Relaxed surfaces of In (Pmmm)

Miller indices refer to the conventional cell with roughly a = 3.2 Å, b = 12.9 Å, c = 38.5 Å. A slab's termination, or an adsorbate's site, needn't be the most stable one. Unless it was free, the lattice is the bulk crystal's, which may come from another functional.

A (025) slab (In171), relaxed in r2SCAN+rVV10 with the first 70 atoms held:
171
Lattice="3.1468 0 0 0 99.8481 0 0 0 29.0054" pbc="T T F"
In 0 10.943 11.573
In 0 40.902 11.632
In 0 60.912 11.628
In 0 90.81 11.612
In 1.573 7.944 12.022
In 1.573 37.911 12.059
In 1.573 57.859 12.077
In 1.573 87.779 12.057
In 1.573 21.158 12.255
In 0 4.951 12.433
In 0 34.978 12.374
In 0 54.871 12.436
In 0 84.76 12.49
In 1.573 31.994 12.809
In 1.573 1.933 12.864
In 1.573 51.853 12.866
In 1.573 81.721 13
In 0 78.903 13.066
In 0 29.105 13.22
In 0 18.692 13.312
In 0 23.899 13.266
In 0 48.861 13.267
In 0 98.784 13.265
In 1.573 65.924 13.531
In 0 68.742 13.466
In 1.573 15.803 13.722
In 1.573 45.864 13.667
In 1.573 95.792 13.665
In 0 62.886 14.041
In 0 42.846 14.098
In 0 92.774 14.095
In 0 12.819 14.158
In 1.573 26.639 14.277
In 1.573 9.887 14.472
In 1.573 39.853 14.51
In 1.573 59.866 14.475
In 1.573 89.786 14.455
In 0 6.895 14.9
In 0 56.835 14.92
In 0 86.733 14.904
In 0 36.854 14.959
In 1.573 33.949 15.208
In 1.573 3.918 15.301
In 1.573 53.84 15.305
In 1.573 77.37 15.267
In 0 21.29 15.391
In 1.573 83.646 15.362
In 0 0.928 15.71
In 0 30.918 15.682
In 0 50.852 15.71
In 0 70.786 15.739
In 0 80.414 16.03
In 1.573 18.058 16.058
In 1.573 47.864 16.116
In 1.573 97.786 16.119
In 1.573 24.334 16.154
In 1.573 67.756 16.212
In 0 14.971 16.517
In 0 44.869 16.501
In 0 64.85 16.462
In 0 94.809 16.521
In 1.573 41.838 16.946
In 1.573 61.851 16.911
In 1.573 91.818 16.949
In 1.573 11.918 16.966
In 1.573 75.065 17.144
In 0 8.93 17.326
In 0 58.858 17.322
In 0 88.885 17.263
In 0 38.819 17.379
In 1.573 3.6 7.343
In 0 80.522 7.54
In 0 0.68 7.639
In 0 30.486 7.741
In 1.573 83.437 7.673
In 0 50.453 7.81
In 1.573 97.565 7.936
In 0 24.938 7.969
In 1.573 47.521 8.042
In 1.573 77.53 8
In 1.573 67.891 8.178
In 0 44.579 8.329
In 0 64.833 8.334
In 1.573 27.669 8.388
In 0 94.618 8.378
In 0 14.663 8.521
In 0 74.772 8.54
In 1.573 11.768 8.749
In 1.573 61.766 8.742
In 1.573 91.671 8.726
In 1.573 41.618 8.778
In 0 8.819 9.148
In 0 38.657 9.237
In 0 58.785 9.236
In 0 88.709 9.194
In 1.573 5.884 9.518
In 1.573 35.7 9.516
In 1.573 55.838 9.567
In 1.573 85.83 9.593
In 0 32.796 9.874
In 0 52.843 9.93
In 0 2.82 10.116
In 1.573 72.728 10.336
In 1.573 79.528 10.318
In 0 82.447 10.299
In 1.573 23.558 10.389
In 0 69.91 10.377
In 1.573 99.668 10.442
In 1.573 49.748 10.543
In 1.573 29.79 10.578
In 0 46.74 10.838
In 0 66.814 10.843
In 0 96.722 10.812
In 0 16.775 10.859
In 0 26.488 11.136
In 0 76.53 11.085
In 1.573 43.821 11.194
In 1.573 63.835 11.163
In 1.573 93.743 11.237
In 1.573 13.825 11.306
In 1.573 71.74 13.152
In 1.573 85.909 17.627
In 1.573 5.975 17.733
In 1.573 35.813 17.804
In 1.573 56.033 17.802
In 0 32.876 18.018
In 0 72.574 18.1
In 0 77.877 18.128
In 0 3.003 18.169
In 0 53.231 18.171
In 0 82.937 18.196
In 0 22.409 18.28
In 1.573 0.068 18.531
In 1.573 50.395 18.515
In 1.573 19.596 18.621
In 1.573 69.706 18.606
In 0 96.913 18.872
In 0 16.695 19.006
In 0 47.585 19.063
In 0 66.806 19.232
In 1.573 44.858 19.338
In 1.573 63.969 19.323
In 1.573 80.43 19.332
In 1.573 13.765 19.536
In 1.573 93.88 19.452
In 0 42.169 19.79
In 0 61.059 19.787
In 0 90.953 19.818
In 0 10.912 19.856
In 0 75.152 20.137
In 1.573 88.036 20.093
In 1.573 8.005 20.223
In 1.573 39.465 20.151
In 1.573 58.189 20.243
In 0 85.118 20.422
In 0 36.768 20.534
In 0 5.096 20.602
In 1.573 33.999 20.602
In 0 55.336 20.732
In 0 23.901 20.906
In 1.573 72.176 20.908
In 1.573 52.476 21.043
In 1.573 2.162 21.054
In 1.573 77.873 21.122
In 1.573 21.18 21.309
In 0 99.058 21.332
In 0 49.645 21.406
In 0 69.178 21.415
In 0 18.486 21.548
In 1.573 96.14 21.644
In 1.573 15.718 21.942

A (102) slab (In228), relaxed in r2SCAN+rVV10 with the first 82 atoms held:
228
Lattice="12.6128 0 0 0 39.2143 0 0 0 26.5897" pbc="T T F"
In 0 12.465 11.235
In 3.14 12.516 11.243
In 6.306 12.47 11.236
In 9.472 12.516 11.243
In 3.253 33.182 11.415
In 9.36 33.182 11.415
In 6.306 33.329 11.439
In 1.524 4.442 11.524
In 11.089 4.442 11.524
In 0 33.873 11.528
In 4.759 4.712 11.568
In 7.854 4.712 11.568
In 1.571 25.508 11.761
In 4.698 25.467 11.755
In 7.915 25.467 11.755
In 11.042 25.508 11.761
In 0 17.587 12.068
In 3.154 17.587 12.068
In 6.306 17.587 12.068
In 9.458 17.587 12.068
In 0 37.194 12.068
In 1.571 9.666 12.374
In 4.698 9.707 12.38
In 7.915 9.707 12.38
In 11.042 9.666 12.374
In 0 1.3 12.608
In 4.759 30.462 12.567
In 7.854 30.462 12.567
In 1.524 30.731 12.611
In 11.089 30.731 12.611
In 6.306 1.845 12.696
In 3.253 1.992 12.72
In 9.36 1.992 12.72
In 0 22.709 12.9
In 3.14 22.658 12.892
In 6.306 22.704 12.9
In 9.472 22.658 12.892
In 1.572 14.791 13.207
In 4.734 14.795 13.208
In 7.879 14.795 13.208
In 11.041 14.791 13.207
In 2.514 35.475 13.382
In 10.098 35.475 13.382
In 0 6.833 13.507
In 3.118 6.838 13.508
In 9.495 6.838 13.508
In 6.306 7.015 13.537
In 6.306 27.654 13.705
In 0 27.836 13.734
In 3.118 27.83 13.733
In 9.495 27.83 13.733
In 2.514 38.409 13.859
In 10.098 38.409 13.859
In 1.572 19.878 14.034
In 4.734 19.874 14.034
In 7.879 19.874 14.034
In 11.041 19.878 14.034
In 0 11.96 14.341
In 3.14 12.011 14.349
In 6.306 11.965 14.342
In 9.472 12.011 14.349
In 3.253 32.677 14.521
In 9.36 32.677 14.521
In 6.306 32.824 14.545
In 1.524 3.937 14.63
In 11.089 3.937 14.63
In 0 33.368 14.634
In 4.759 4.207 14.674
In 7.854 4.207 14.674
In 1.571 25.003 14.867
In 4.698 24.962 14.861
In 7.915 24.962 14.861
In 11.042 25.003 14.867
In 0 17.082 15.174
In 3.154 17.082 15.174
In 6.306 17.082 15.174
In 9.458 17.082 15.174
In 0 36.689 15.174
In 1.571 9.161 15.48
In 4.698 9.202 15.486
In 7.915 9.202 15.486
In 11.042 9.161 15.48
In 6.306 8.104 7.322
In 2.331 36.471 7.275
In 10.282 36.471 7.275
In 3.156 8.016 7.383
In 9.457 8.016 7.383
In 0 8.067 7.379
In 6.306 28.764 7.6
In 3.137 28.919 7.711
In 9.475 28.919 7.711
In 0 29.1 7.829
In 1.763 0.366 7.892
In 10.85 0.366 7.892
In 1.571 21.002 7.998
In 4.73 21.008 7.995
In 7.882 21.008 7.995
In 11.042 21.002 7.998
In 0 13.111 8.197
In 3.154 13.134 8.186
In 9.458 13.134 8.186
In 6.306 13.156 8.171
In 3.279 33.754 8.167
In 9.333 33.754 8.167
In 4.757 5.395 8.447
In 7.855 5.395 8.447
In 1.559 5.325 8.458
In 11.054 5.325 8.458
In 6.306 33.785 8.479
In 0 34.228 8.458
In 4.713 26.084 8.667
In 7.899 26.084 8.667
In 1.563 26.188 8.7
In 11.05 26.188 8.7
In 0 18.224 8.979
In 3.148 18.228 8.98
In 6.306 18.222 8.959
In 9.465 18.228 8.98
In 1.585 10.303 9.142
In 11.028 10.303 9.142
In 4.729 10.362 9.122
In 7.884 10.362 9.122
In 0 37.299 9.092
In 3.237 2.636 9.352
In 9.376 2.636 9.352
In 4.758 31.064 9.365
In 7.855 31.064 9.365
In 1.548 31.438 9.416
In 11.065 31.438 9.416
In 0 2.288 9.68
In 6.306 2.566 9.658
In 3.141 23.308 9.702
In 6.306 23.345 9.691
In 9.472 23.308 9.702
In 0 23.373 9.717
In 1.573 15.408 10.014
In 4.73 15.415 9.971
In 7.883 15.415 9.971
In 11.039 15.408 10.014
In 2.649 35.996 10.378
In 9.964 35.996 10.378
In 0 7.47 10.496
In 3.148 7.477 10.496
In 9.465 7.477 10.496
In 6.306 7.61 10.457
In 6.306 28.23 10.692
In 0 28.431 10.804
In 3.128 28.383 10.754
In 9.485 28.383 10.754
In 2.465 38.963 10.853
In 10.147 38.963 10.853
In 1.574 20.449 11.046
In 4.732 20.423 11.034
In 7.881 20.423 11.034
In 11.039 20.449 11.046
In 1.546 30.08 15.546
In 11.067 30.08 15.546
In 0 0.808 15.578
In 4.743 29.778 15.565
In 7.869 29.778 15.565
In 6.306 1.492 15.659
In 3.27 1.499 15.791
In 9.343 1.499 15.791
In 0 22.037 15.893
In 6.306 22.046 15.907
In 3.149 22.052 15.899
In 9.463 22.052 15.899
In 1.576 14.221 16.239
In 11.037 14.221 16.239
In 4.736 14.258 16.248
In 7.877 14.258 16.248
In 2.176 34.758 16.646
In 10.437 34.758 16.646
In 0 6.228 16.665
In 3.133 6.3 16.731
In 9.48 6.3 16.731
In 6.306 6.489 16.729
In 0 27.051 16.864
In 2.56 37.897 16.922
In 10.053 37.897 16.922
In 3.131 26.916 17.007
In 6.306 26.862 16.998
In 9.481 26.916 17.007
In 1.576 19.116 17.281
In 11.037 19.116 17.281
In 4.73 19.16 17.287
In 7.883 19.16 17.287
In 6.306 11.406 17.533
In 6.306 31.898 17.453
In 0 11.409 17.574
In 3.142 11.415 17.575
In 9.471 11.415 17.575
In 0 32.286 17.598
In 1.533 3.378 17.72
In 11.079 3.378 17.72
In 3.2 32.005 17.655
In 9.412 32.005 17.655
In 4.723 3.774 17.824
In 7.89 3.774 17.824
In 1.564 24.142 17.964
In 4.722 24.137 17.997
In 7.89 24.137 17.997
In 11.048 24.142 17.964
In 0 36.478 18.233
In 0 16.373 18.322
In 3.153 16.395 18.308
In 9.46 16.395 18.308
In 6.306 16.443 18.353
In 1.572 8.609 18.512
In 11.041 8.609 18.512
In 1.557 29.366 18.545
In 11.056 29.366 18.545
In 0 0.451 18.6
In 4.72 8.683 18.578
In 7.893 8.683 18.578
In 4.722 29.202 18.626
In 7.891 29.202 18.626
In 6.306 1.102 18.651
In 3.192 0.967 18.901
In 9.421 0.967 18.901
In 0 21.406 18.976
In 3.146 21.401 18.989
In 6.306 21.448 19.031
In 9.467 21.401 18.989
In 4.73 13.699 19.337
In 7.883 13.699 19.337
In 1.58 13.696 19.36
In 11.033 13.696 19.36

A (034) slab (In171), relaxed in r2SCAN+rVV10 with the first 62 atoms held:
171
Lattice="3.1468 0 0 0 126.6044 0 0 0 25.9135" pbc="T T F"
In 0 38.792 10.901
In 1.573 55.966 11.026
In 0 117.65 11.031
In 0 69.893 11.14
In 1.573 89.753 11.178
In 0 22.068 11.345
In 1.573 41.788 11.298
In 0 93.045 11.409
In 0 101.155 11.432
In 1.573 120.644 11.456
In 1.573 72.881 11.579
In 1.573 25.077 11.723
In 0 44.696 11.788
In 1.573 98.496 11.782
In 1.573 104.048 11.817
In 0 123.666 11.857
In 0 75.867 11.996
In 0 28.069 12.136
In 1.573 47.687 12.176
In 1.573 53.239 12.211
In 0 107.039 12.205
In 1.573 0.054 12.27
In 1.573 78.854 12.414
In 1.573 31.091 12.537
In 0 3.063 12.648
In 0 50.58 12.561
In 0 58.69 12.584
In 1.573 109.947 12.695
In 1.573 61.982 12.815
In 0 81.842 12.853
In 0 34.085 12.962
In 1.573 95.769 12.967
In 0 112.943 13.092
In 1.573 5.928 13.193
In 0 17.511 13.177
In 0 65.078 13.207
In 1.573 84.88 13.244
In 1.573 37.074 13.385
In 1.573 115.917 13.51
In 0 8.974 13.557
In 1.573 68.139 13.601
In 0 87.904 13.643
In 0 40.096 13.787
In 1.573 20.242 13.876
In 0 55.604 13.924
In 0 118.907 13.924
In 1.573 90.967 13.973
In 0 71.113 14.062
In 0 23.305 14.206
In 1.573 43.07 14.248
In 0 102.235 14.292
In 1.573 121.896 14.339
In 1.573 74.134 14.464
In 1.573 26.329 14.605
In 0 46.13 14.642
In 0 93.698 14.672
In 1.573 105.281 14.656
In 0 124.87 14.757
In 1.573 15.439 14.882
In 0 77.124 14.887
In 0 29.367 14.996
In 1.573 49.227 15.034
In 0 15.977 6.162
In 1.573 96.846 7.135
In 0 110.3 7.425
In 0 62.786 7.511
In 1.573 34.535 7.763
In 1.573 65.648 7.813
In 1.573 82.51 7.771
In 1.573 113.163 7.847
In 0 85.456 7.893
In 1.573 18.021 8.012
In 0 37.419 8.047
In 1.573 93.934 8.088
In 0 8.854 8.19
In 0 68.49 8.181
In 0 116.11 8.214
In 0 20.87 8.305
In 1.573 88.4 8.258
In 1.573 14.424 8.444
In 1.573 40.353 8.377
In 1.573 119.172 8.568
In 1.573 11.541 8.702
In 1.573 71.513 8.701
In 0 91.262 8.708
In 0 43.344 8.842
In 1.573 102.266 8.83
In 1.573 23.696 8.874
In 0 99.11 8.861
In 0 122.233 9.019
In 0 74.541 9.136
In 0 26.717 9.281
In 1.573 46.277 9.319
In 0 105.362 9.289
In 1.573 125.262 9.406
In 0 58.332 9.499
In 1.573 77.557 9.563
In 1.573 108.354 9.596
In 1.573 29.739 9.681
In 0 49.235 9.74
In 0 1.646 9.801
In 1.573 61.095 9.905
In 0 80.585 9.94
In 0 32.684 10
In 0 96.002 10.058
In 1.573 4.689 10.243
In 0 111.49 10.32
In 0 16.243 10.418
In 0 64.018 10.38
In 1.573 83.787 10.495
In 1.573 35.781 10.602
In 1.573 7.806 10.733
In 1.573 66.932 10.738
In 1.573 114.55 10.695
In 1.573 19.254 10.843
In 0 86.773 10.779
In 0 10.804 11.265
In 1.573 1.42 15.032
In 0 52.468 15.084
In 0 108.242 15.121
In 1.573 80.201 15.213
In 1.573 32.419 15.366
In 1.573 58.749 15.352
In 0 4.446 15.529
In 1.573 111.243 15.472
In 0 61.472 15.558
In 0 35.474 15.742
In 0 83.333 15.671
In 1.573 64.381 15.847
In 0 114.326 16.059
In 0 10.395 16.204
In 1.573 7.522 16.254
In 0 18.342 16.322
In 1.573 38.546 16.364
In 0 67.24 16.375
In 1.573 117.309 16.382
In 1.573 56.045 16.648
In 0 87.881 16.59
In 1.573 13.082 16.7
In 1.573 21.568 16.657
In 0 41.495 16.696
In 1.573 69.998 16.67
In 0 120.303 16.789
In 1.573 90.527 16.948
In 0 24.687 17.042
In 0 72.831 16.979
In 0 103.725 17.044
In 1.573 44.585 17.06
In 1.573 123.314 17.208
In 1.573 27.741 17.433
In 1.573 75.775 17.405
In 0 47.628 17.47
In 1.573 85.378 17.504
In 0 126.448 17.478
In 0 93.161 17.625
In 1.573 106.637 17.612
In 1.573 50.709 17.738
In 0 78.698 17.731
In 0 30.794 17.846
In 1.573 2.765 17.919
In 0 15.708 17.889
In 0 53.57 17.909
In 1.573 81.529 18.041
In 0 109.556 17.981
In 1.573 33.807 18.203
In 0 62.811 18.299
In 1.573 112.459 18.313
In 0 5.616 18.425
In 0 36.692 18.613
In 1.573 65.64 18.775
In 0 83.737 19.743
